Relaxed crystal structures

BaPbF6 (R-3m), relaxed in r2SCAN0:
{"group": "R-3m", "cell": {"a": 7.562, "c": 7.557}, "sites": [["Ba", "3a", 0, 0, 0], ["Pb", "3b", 0, 0, 0.5], ["F", "18h", 0.1209, 0.8791, 0.6716]]}

KAsF6 (R-3m), relaxed in r2SCAN0:
{"group": "R-3m", "cell": {"a": 7.334, "c": 7.148}, "sites": [["K", "3a", 0, 0, 0], ["As", "3b", 0, 0, 0.5], ["F", "18h", 0.1098, 0.8902, 0.6408]]}

KTaF6 (R-3m), relaxed in r2SCAN0:
{"group": "R-3m", "cell": {"a": 7.526, "c": 7.559}, "sites": [["K", "3a", 0, 0, 0], ["Ta", "3b", 0, 0, 0.5], ["F", "18h", 0.1171, 0.8829, 0.6483]]}

KSbF6 (R-3m), relaxed in r2SCAN0:
{"group": "R-3m", "cell": {"a": 7.524, "c": 7.455}, "sites": [["K", "3a", 0, 0, 0], ["Sb", "3b", 0, 0, 0.5], ["F", "18h", 0.1158, 0.8842, 0.6492]]}
